Relaxed structures from a DFT study of SiH3(NMe2) adsorbed on dried amorphous SiO2, with strained, exposed Si and 1.4 free OH per nm²

They can include metastable forms and reference structures, such as a clean host or a free molecule. Learned potentials proposed many of the starting structures, and made any amorphous part.

A slab (C2H17NO58Si30), relaxed in r2SCAN+rVV10 with the first 34 atoms held:
108
Lattice="12.0481 0 0 -0.1842 12.0409 0 0 0 31" pbc="T T F"
H 6.495 8.504 5
H 1.397 2.37 5.221
H 5.891 4.253 5.189
H 11.44 11.547 5.236
O 0.269 11.591 5.618
O 0.771 2.226 5.933
O 8.161 3.645 6.092
H 10.633 4.226 6.212
Si 6.606 3.958 6.436
Si 6.571 8.685 6.449
Si 0.771 0.764 6.654
O 7.192 10.182 6.744
H 2.94 4.14 6.884
Si 9.444 3.98 7.027
O 5.941 2.668 7.147
O 7.549 7.546 7.092
O 5.076 8.57 7.086
O 2.237 0.405 7.21
O 6.488 5.182 7.481
O 9.145 0.083 7.704
O 11.695 0.874 7.784
O 9.067 5.368 7.81
O 3.884 10.753 7.875
O 9.703 2.679 7.951
Si 7.654 6.183 7.968
Si 7.948 10.878 8
Si 3.326 0.06 8.346
Si 10.2 1.178 8.301
Si 4.285 9.267 8.312
O 8.806 9.659 8.647
O 2.967 8.441 8.835
O 6.863 11.426 9.101
O 5.329 9.28 9.562
O 2.308 11.819 9.685
Si 2.993 4.274 8.367
O 3.062 5.869 8.542
Si 5.36 2.494 8.63
O 4.488 1.138 8.658
O 4.359 3.689 9.018
O 1.766 3.603 9.219
O 6.688 2.604 9.538
O 7.379 6.424 9.543
Si 2.872 7.039 9.61
O 10.398 1.04 9.88
Si 9.167 9.522 10.244
O 1.425 6.801 10.307
O 10.643 10.083 10.555
O 9.195 3.185 10.739
O 4.116 7.117 10.661
Si 7.114 11.613 10.69
Si 7.705 2.54 10.772
Si 1.367 3.272 10.77
O 9.033 8 10.772
O 11.818 3.064 10.881
O 8.057 0.968 10.983
Si 10.473 2.181 11.029
Si 7.742 7.038 10.989
Si 5.054 8.425 10.954
O 8.078 10.387 11.084
Si 2.052 0.268 11.171
O 2.115 1.905 11.26
O 6.475 7.916 11.521
O 0.348 11.852 11.482
O 1.761 4.587 11.684
O 5.846 11.774 11.691
Si 1.202 6.127 11.767
Si 11.371 10.659 11.89
O 6.936 3.14 12.038
O 4.296 9.356 12.024
O 8.059 5.923 12.11
O 11.726 6.095 12.336
O 2.85 11.623 12.271
O 10.421 1.401 12.424
O 0.282 9.443 12.414
O 1.955 7.209 12.751
Si 3.619 10.414 13.04
O 10.227 11.105 12.976
Si 6.295 0.024 13.311
Si 9.41 0.482 13.419
Si 1.207 8.534 13.381
O 7.716 11.678 13.529
Si 7.333 2.761 13.566
Si 8.186 5.733 13.727
O 6.163 1.583 13.865
O 8.684 1.972 13.865
Si 11.355 6.335 13.921
O 2.456 9.528 13.865
O 4.862 11.126 13.903
O 9.754 6.116 14.09
O 7.618 4.259 14.204
H 7.278 7.691 14.299
O 0.051 7.782 14.34
H 12.006 1.096 14.514
O 7.229 6.762 14.536
H -0.06 10.575 14.826
O -0.042 5.187 14.878
H 9.643 9.622 15.053
N 10.143 0.298 15.164
H 10.882 2.286 15.197
H 0.859 5.339 15.168
C 11.274 1.275 15.3
Si 10.638 10.646 15.4
H 8.126 11.93 16.148
C 9.151 0.574 16.247
H 8.798 1.596 16.151
H 11.741 1.153 16.279
H 10.821 10.633 16.879
H 9.629 0.432 17.216

A slab (C2H17NO58Si30), relaxed in r2SCAN+rVV10 with the first 34 atoms held:
108
Lattice="12.0481 0 0 -0.1842 12.0409 0 0 0 31" pbc="T T F"
H 6.495 8.504 5
H 1.397 2.37 5.221
H 5.891 4.253 5.189
H 11.44 11.547 5.236
O 0.269 11.591 5.618
O 0.771 2.226 5.933
O 8.161 3.645 6.092
H 10.633 4.226 6.212
Si 6.606 3.958 6.436
Si 6.571 8.685 6.449
Si 0.771 0.764 6.654
O 7.192 10.182 6.744
H 2.94 4.14 6.884
Si 9.444 3.98 7.027
O 5.941 2.668 7.147
O 7.549 7.546 7.092
O 5.076 8.57 7.086
O 2.237 0.405 7.21
O 6.488 5.182 7.481
O 9.145 0.083 7.704
O 11.695 0.874 7.784
O 9.067 5.368 7.81
O 3.884 10.753 7.875
O 9.703 2.679 7.951
Si 7.654 6.183 7.968
Si 7.948 10.878 8
Si 3.326 0.06 8.346
Si 10.2 1.178 8.301
Si 4.285 9.267 8.312
O 8.806 9.659 8.647
O 2.967 8.441 8.835
O 6.863 11.426 9.101
O 5.329 9.28 9.562
O 2.308 11.819 9.685
Si 2.996 4.277 8.366
O 3.067 5.872 8.542
Si 5.359 2.493 8.63
O 4.486 1.139 8.657
O 4.361 3.691 9.017
O 1.77 3.609 9.218
O 6.682 2.599 9.545
O 7.37 6.425 9.541
Si 2.87 7.04 9.611
O 10.402 1.043 9.882
Si 9.171 9.515 10.24
O 1.42 6.801 10.302
O 10.658 10.054 10.537
O 9.195 3.192 10.713
O 4.112 7.121 10.665
Si 7.119 11.61 10.69
Si 7.712 2.537 10.767
Si 1.368 3.281 10.769
O 9.028 7.994 10.768
O 11.819 3.079 10.869
O 8.065 0.966 10.985
Si 10.475 2.195 11.021
Si 7.737 7.036 10.987
Si 5.05 8.428 10.955
O 8.08 10.381 11.078
Si 2.043 0.272 11.167
O 2.11 1.909 11.258
O 6.469 7.912 11.529
O 0.336 11.86 11.464
O 1.759 4.596 11.685
O 5.852 11.774 11.692
Si 1.196 6.135 11.767
Si 11.352 10.669 11.874
O 6.965 3.138 12.045
O 4.293 9.36 12.027
O 8.054 5.918 12.106
O 11.721 6.101 12.338
O 2.836 11.624 12.271
O 10.409 1.455 12.435
O 0.265 9.482 12.459
O 1.944 7.229 12.741
O 10.177 11.127 12.896
Si 3.613 10.419 13.042
Si 6.297 0.027 13.313
Si 9.433 0.464 13.399
Si 1.195 8.545 13.39
O 7.716 11.689 13.535
Si 7.335 2.76 13.577
Si 8.185 5.734 13.723
O 6.159 1.59 13.86
O 8.681 1.959 13.919
Si 11.352 6.337 13.925
O 2.451 9.535 13.873
O 4.857 11.134 13.901
O 9.751 6.103 14.092
H 7.07 7.63 14.095
O 7.626 4.257 14.213
O 0.046 7.784 14.345
O 7.227 6.779 14.512
H -0.068 11.965 14.492
H 11.809 1.661 14.611
O -0.035 5.19 14.876
N 10.196 0.378 15.139
C 11.661 0.69 15.08
H 10.332 10.327 15.114
H 0.853 5.364 15.193
C 9.84 11.062 15.747
H 8.779 10.826 15.807
H 9.871 2.999 15.943
H 0.02 0.694 16.093
Si 9.428 1.631 16.246
H 7.981 1.391 16.383
H 10.28 11.055 16.744
H 10.059 1.232 17.537

A slab (C2H17NO58Si30), relaxed in r2SCAN+rVV10 with the first 34 atoms held:
108
Lattice="12.0481 0 0 -0.1842 12.0409 0 0 0 31" pbc="T T F"
H 6.495 8.504 5
H 1.397 2.37 5.221
H 5.891 4.253 5.189
H 11.44 11.547 5.236
O 0.269 11.591 5.618
O 0.771 2.226 5.933
O 8.161 3.645 6.092
H 10.633 4.226 6.212
Si 6.606 3.958 6.436
Si 6.571 8.685 6.449
Si 0.771 0.764 6.654
O 7.192 10.182 6.744
H 2.94 4.14 6.884
Si 9.444 3.98 7.027
O 5.941 2.668 7.147
O 7.549 7.546 7.092
O 5.076 8.57 7.086
O 2.237 0.405 7.21
O 6.488 5.182 7.481
O 9.145 0.083 7.704
O 11.695 0.874 7.784
O 9.067 5.368 7.81
O 3.884 10.753 7.875
O 9.703 2.679 7.951
Si 7.654 6.183 7.968
Si 7.948 10.878 8
Si 3.326 0.06 8.346
Si 10.2 1.178 8.301
Si 4.285 9.267 8.312
O 8.806 9.659 8.647
O 2.967 8.441 8.835
O 6.863 11.426 9.101
O 5.329 9.28 9.562
O 2.308 11.819 9.685
Si 2.997 4.279 8.365
O 3.068 5.873 8.54
Si 5.358 2.494 8.629
O 4.486 1.139 8.657
O 4.361 3.692 9.018
O 1.77 3.61 9.216
O 6.682 2.598 9.544
O 7.379 6.419 9.545
Si 2.865 7.039 9.61
O 10.408 1.047 9.883
Si 9.169 9.512 10.242
O 1.417 6.794 10.301
O 10.658 10.05 10.537
O 9.197 3.197 10.707
O 4.104 7.122 10.667
Si 7.121 11.611 10.689
Si 7.716 2.536 10.761
Si 1.374 3.286 10.768
O 9.025 7.993 10.773
O 11.823 3.087 10.876
O 8.073 0.966 10.979
Si 10.479 2.203 11.016
Si 7.733 7.036 10.996
Si 5.046 8.428 10.954
O 8.079 10.382 11.078
Si 2.042 0.274 11.165
O 2.112 1.912 11.257
O 6.457 7.9 11.522
O 0.331 11.869 11.458
O 1.772 4.597 11.684
O 5.851 11.784 11.686
Si 1.208 6.136 11.773
Si 11.354 10.672 11.869
O 6.971 3.132 12.042
O 4.291 9.365 12.024
O 8.045 5.914 12.118
O 2.833 11.628 12.271
O 10.405 1.474 12.438
O 11.736 6.093 12.35
O 0.275 9.497 12.46
O 1.953 7.247 12.729
O 10.176 11.136 12.887
Si 3.613 10.424 13.04
Si 6.295 0.032 13.307
Si 9.433 0.465 13.387
Si 1.202 8.551 13.39
O 7.718 11.707 13.521
Si 7.331 2.764 13.577
Si 8.211 5.745 13.733
O 6.159 1.594 13.861
O 8.684 1.972 13.938
Si 11.378 6.347 13.938
O 2.457 9.542 13.877
O 4.856 11.143 13.897
O 9.775 6.078 14.105
O 7.605 4.269 14.206
O 0.047 7.797 14.337
H 11.952 1.393 14.453
H 6.443 6.899 14.455
O 7.397 6.882 14.553
H -0.121 11.675 14.6
O 0.088 5.279 14.904
H 11.687 4.443 15.041
N 10.201 0.388 15.123
C 11.691 0.527 15.058
H 10.078 10.315 15.18
H 10.097 3.078 15.733
C 9.698 11.128 15.796
H 8.619 11.025 15.894
H 0.041 0.633 16.069
Si 9.558 1.769 16.147
H 8.114 1.67 16.418
H 10.169 11.109 16.779
H 10.244 1.437 17.43

A slab (C2H17NO58Si30), relaxed in r2SCAN+rVV10 with the first 34 atoms held:
108
Lattice="12.0481 0 0 -0.1842 12.0409 0 0 0 31" pbc="T T F"
H 6.495 8.504 5
H 1.397 2.37 5.221
H 5.891 4.253 5.189
H 11.44 11.547 5.236
O 0.269 11.591 5.618
O 0.771 2.226 5.933
O 8.161 3.645 6.092
H 10.633 4.226 6.212
Si 6.606 3.958 6.436
Si 6.571 8.685 6.449
Si 0.771 0.764 6.654
O 7.192 10.182 6.744
H 2.94 4.14 6.884
Si 9.444 3.98 7.027
O 5.941 2.668 7.147
O 7.549 7.546 7.092
O 5.076 8.57 7.086
O 2.237 0.405 7.21
O 6.488 5.182 7.481
O 9.145 0.083 7.704
O 11.695 0.874 7.784
O 9.067 5.368 7.81
O 3.884 10.753 7.875
O 9.703 2.679 7.951
Si 7.654 6.183 7.968
Si 7.948 10.878 8
Si 3.326 0.06 8.346
Si 10.2 1.178 8.301
Si 4.285 9.267 8.312
O 8.806 9.659 8.647
O 2.967 8.441 8.835
O 6.863 11.426 9.101
O 5.329 9.28 9.562
O 2.308 11.819 9.685
Si 2.931 4.27 8.346
O 2.953 5.87 8.461
O 4.48 1.156 8.655
Si 5.338 2.529 8.664
O 4.308 3.72 8.988
O 1.714 3.584 9.205
O 7.361 6.445 9.53
Si 2.852 7.016 9.564
O 6.486 2.699 9.818
O 10.38 1.062 9.88
O 1.417 6.804 10.29
Si 9.171 9.55 10.254
O 4.163 7.003 10.539
O 9.072 3.227 10.631
O 9.042 8.021 10.734
O 10.6 10.151 10.696
Si 7.064 11.58 10.678
Si 1.321 3.273 10.764
O 11.758 3.096 10.891
Si 5.027 8.348 10.894
O 7.972 0.947 10.955
Si 10.371 2.272 10.952
Si 7.63 2.533 10.957
Si 7.752 7.071 10.96
O 8.05 10.376 11.079
Si 2.054 0.254 11.185
O 2.076 1.903 11.256
O 6.45 7.892 11.519
O 5.746 11.647 11.61
O 0.346 11.868 11.555
O 1.733 4.595 11.655
Si 1.217 6.154 11.766
O 4.104 9.209 11.88
O 8.15 5.956 12.044
Si 11.354 10.712 12.03
O 2.877 11.571 12.249
O 10.119 1.548 12.356
O 11.771 6.158 12.39
O 7.262 2.901 12.492
O 0.215 9.48 12.575
O 1.99 7.265 12.692
Si 3.583 10.278 12.968
O 10.236 11.271 13.133
Si 6.005 11.801 13.237
Si 9.29 0.448 13.268
H 3.286 3.155 13.299
Si 1.24 8.538 13.425
O 7.645 11.657 13.351
H 4.327 4.567 13.52
Si 8.548 5.809 13.613
O 4.924 10.7 13.817
O 5.733 1.137 13.926
O 8.969 4.268 13.927
O 2.464 9.513 13.895
Si 7.992 2.943 13.982
C 3.637 3.882 14.033
Si 11.407 6.488 13.969
O 9.812 6.758 13.98
H 6.715 6.914 14.283
O 8.86 1.6 14.385
H 2.771 4.462 14.374
O 7.269 6.173 14.539
O 0.24 7.776 14.471
H 3.363 0.824 14.674
H 11.233 4.487 14.899
O 11.815 5.252 14.93
H 7.005 3.179 15.026
Si 4.59 1.55 15.076
N 4.279 3.208 15.145
H 5.459 4.828 15.818
C 4.728 4.103 16.194
H 5.101 1.127 16.397
H 3.878 4.657 16.61
H 5.193 3.539 17.003

A slab (C2H17NO58Si30), relaxed in r2SCAN+rVV10 with the first 34 atoms held:
108
Lattice="12.0481 0 0 -0.1842 12.0409 0 0 0 31" pbc="T T F"
H 6.495 8.504 5
H 1.397 2.37 5.221
H 5.891 4.253 5.189
H 11.44 11.547 5.236
O 0.269 11.591 5.618
O 0.771 2.226 5.933
O 8.161 3.645 6.092
H 10.633 4.226 6.212
Si 6.606 3.958 6.436
Si 6.571 8.685 6.449
Si 0.771 0.764 6.654
O 7.192 10.182 6.744
H 2.94 4.14 6.884
Si 9.444 3.98 7.027
O 5.941 2.668 7.147
O 7.549 7.546 7.092
O 5.076 8.57 7.086
O 2.237 0.405 7.21
O 6.488 5.182 7.481
O 9.145 0.083 7.704
O 11.695 0.874 7.784
O 9.067 5.368 7.81
O 3.884 10.753 7.875
O 9.703 2.679 7.951
Si 7.654 6.183 7.968
Si 7.948 10.878 8
Si 3.326 0.06 8.346
Si 10.2 1.178 8.301
Si 4.285 9.267 8.312
O 8.806 9.659 8.647
O 2.967 8.441 8.835
O 6.863 11.426 9.101
O 5.329 9.28 9.562
O 2.308 11.819 9.685
Si 3.091 4.311 8.33
O 3.157 5.902 8.497
Si 5.374 2.484 8.63
O 4.472 1.152 8.662
O 4.436 3.726 9.016
O 1.871 3.619 9.132
O 6.694 2.547 9.543
O 7.34 6.401 9.545
Si 2.866 7.032 9.584
O 10.43 1.14 9.895
O 1.387 6.753 10.192
Si 9.078 9.458 10.259
O 11.79 3.363 10.464
Si 1.351 3.35 10.639
O 10.534 10.044 10.587
O 9.127 3.235 10.709
O 4.061 7.127 10.683
Si 7.092 11.577 10.716
Si 7.712 2.436 10.763
O 8.956 7.938 10.795
O 8.133 0.883 10.922
Si 10.545 2.433 10.867
Si 7.659 6.975 11.024
Si 4.997 8.438 10.967
Si 1.945 0.301 11.104
O 7.982 10.3 11.118
O 1.946 1.935 11.195
O 0.246 11.852 11.266
O 6.4 7.878 11.546
O 1.748 4.603 11.622
Si 1.135 6.123 11.67
Si 11.319 10.709 11.825
O 5.86 11.76 11.773
O 4.195 9.396 11.999
O 6.932 2.862 12.088
O 7.946 5.824 12.13
O 11.65 6.053 12.21
O 2.626 11.6 12.244
O 10.847 1.987 12.386
O 0.135 9.506 12.473
O 1.832 7.253 12.626
O 10.295 11.452 12.86
Si 3.378 10.381 13.006
Si 1.053 8.498 13.348
Si 5.858 11.867 13.431
Si 10.26 0.919 13.467
Si 7.455 2.418 13.557
O 8.737 1.431 13.7
Si 8.201 5.472 13.715
Si 11.326 6.231 13.818
H 8.914 9.165 13.774
O 2.287 9.474 13.852
O 4.467 11.174 13.929
O 6.247 1.366 14.003
O 9.739 5.963 14.025
O 7.072 10.965 13.957
O 7.913 3.892 14.132
O -0.075 7.696 14.264
H 11.023 1.068 14.71
H 11.897 4.241 14.665
O 0.12 5.161 14.7
O 7.179 6.268 14.677
Si 8.107 9.978 14.713
H 7.236 7.224 14.761
H 10.821 9.684 15.277
H 7.256 9.04 15.514
N 9.174 10.925 15.658
C 10.474 10.391 16.031
H 11.207 11.202 16.109
H 7.848 0.191 16.313
C 8.632 11.85 16.642
H 9.489 0.666 16.761
H 10.448 9.87 16.997
H 8.507 11.382 17.627
